Relaxed structures: K2Po

Films of K2Po with (111) faces were cut to different thicknesses. Each has the bulk's composition, and bare surfaces. The in-plane lattice was held at the bulk's, and all atoms relaxed.

K2Po (Fm-3m), relaxed in PBEsol (VASP):
{"group": "Fm-3m", "cell": {"a": 8.277}, "sites": [["K", "8c", 0.25, 0.25, 0.25], ["Po", "4a", 0, 0, 0]]}

The (111) surface of K2Po (Fm-3m), 4.8 Å film, relaxed in HSE06 (VASP):
3
Lattice="5.9296 0 0 -2.9648 5.1352 0 0 0 15.3893" pbc="T T F"
K 0 0 6.542
Po 0 3.423 7.695
K 2.965 1.712 8.848

The (111) surface of K2Po (Fm-3m), 4.8 Å film, relaxed in PBEsol (VASP):
3
Lattice="5.8525 0 0 -2.9262 5.0684 0 0 0 15.3893" pbc="T T F"
K 0 0 6.541
Po 0 3.379 7.695
K 2.926 1.689 8.848

The (111) surface of K2Po (Fm-3m), 4.8 Å film, relaxed in r2SCAN (VASP):
3
Lattice="5.9125 0 0 -2.9563 5.1204 0 0 0 15.3893" pbc="T T F"
K 0 0 6.527
Po 0 3.414 7.695
K 2.956 1.707 8.862

The (111) surface of K2Po (Fm-3m), 9.6 Å film, relaxed in HSE06 (VASP):
6
Lattice="5.9296 0 0 -2.9648 5.1352 0 0 0 20.1678" pbc="T T F"
K 0 0 6.545
Po 0 3.423 7.627
K 2.965 1.712 8.904
K 0 3.423 11.264
Po 2.965 1.712 12.541
K 0 0 13.623

The (111) surface of K2Po (Fm-3m), 9.6 Å film, relaxed in PBEsol (VASP):
6
Lattice="5.8525 0 0 -2.9262 5.0684 0 0 0 20.1678" pbc="T T F"
K 0 0 6.576
Po 0 3.379 7.654
K 2.926 1.689 8.92
K 0 3.379 11.248
Po 2.926 1.689 12.514
K 0 0 13.592

The (111) surface of K2Po (Fm-3m), 9.6 Å film, relaxed in r2SCAN (VASP):
6
Lattice="5.9125 0 0 -2.9563 5.1204 0 0 0 20.1678" pbc="T T F"
K 0 0 6.523
Po 0 3.414 7.627
K 2.956 1.707 8.902
K 0 3.414 11.266
Po 2.956 1.707 12.541
K 0 0 13.645

The (111) surface of K2Po (Fm-3m), 14.3 Å film, relaxed in HSE06 (VASP):
9
Lattice="5.9296 0 0 -2.9648 5.1352 0 0 0 24.9463" pbc="T T F"
K 0 0 6.51
Po 0 3.423 7.592
K 2.965 1.712 8.855
K 0 3.423 11.249
Po 2.965 1.712 12.473
K 0 0 13.697
K 2.965 1.712 16.091
Po 0 0 17.354
K 0 3.423 18.436

The (111) surface of K2Po (Fm-3m), 14.3 Å film, relaxed in PBEsol (VASP):
9
Lattice="5.8525 0 0 -2.9262 5.0684 0 0 0 24.9463" pbc="T T F"
K 0 0 6.569
Po 0 3.379 7.651
K 2.926 1.689 8.902
K 0 3.379 11.263
Po 2.926 1.689 12.473
K 0 0 13.683
K 2.926 1.689 16.045
Po 0 0 17.295
K 0 3.379 18.377

The (111) surface of K2Po (Fm-3m), 14.3 Å film, relaxed in r2SCAN (VASP):
9
Lattice="5.9125 0 0 -2.9563 5.1204 0 0 0 24.9463" pbc="T T F"
K 0 0 6.505
Po 0 3.414 7.612
K 2.956 1.707 8.864
K 0 3.414 11.256
Po 2.956 1.707 12.473
K 0 0 13.69
K 2.956 1.707 16.082
Po 0 0 17.335
K 0 3.414 18.441

The (111) surface of K2Po (Fm-3m), 19.1 Å film, relaxed in HSE06 (VASP):
12
Lattice="5.9296 0 0 -2.9648 5.1352 0 0 0 29.7248" pbc="T T F"
K 0 0 6.487
Po 0 3.423 7.566
K 2.965 1.712 8.828
K 0 3.423 11.219
Po 2.965 1.712 12.442
K 0 0 13.65
K 2.965 1.712 16.074
Po 0 0 17.282
K 0 3.423 18.506
K 0 0 20.897
Po 0 3.423 22.159
K 2.965 1.712 23.238

The (111) surface of K2Po (Fm-3m), 19.1 Å film, relaxed in PBEsol (VASP):
12
Lattice="5.8525 0 0 -2.9262 5.0684 0 0 0 29.7248" pbc="T T F"
K 0 0 6.562
Po 0 3.379 7.645
K 2.926 1.689 8.896
K 0 3.379 11.257
Po 2.926 1.689 12.469
K 0 0 13.666
K 2.926 1.689 16.059
Po 0 0 17.256
K 0 3.379 18.468
K 0 0 20.829
Po 0 3.379 22.08
K 2.926 1.689 23.163

The (111) surface of K2Po (Fm-3m), 19.1 Å film, relaxed in r2SCAN (VASP):
12
Lattice="5.9125 0 0 -2.9563 5.1204 0 0 0 29.7248" pbc="T T F"
K 0 0 6.476
Po 0 3.414 7.584
K 2.956 1.707 8.837
K 0 3.414 11.23
Po 2.956 1.707 12.449
K 0 0 13.652
K 2.956 1.707 16.073
Po 0 0 17.276
K 0 3.414 18.495
K 0 0 20.887
Po 0 3.414 22.141
K 2.956 1.707 23.249
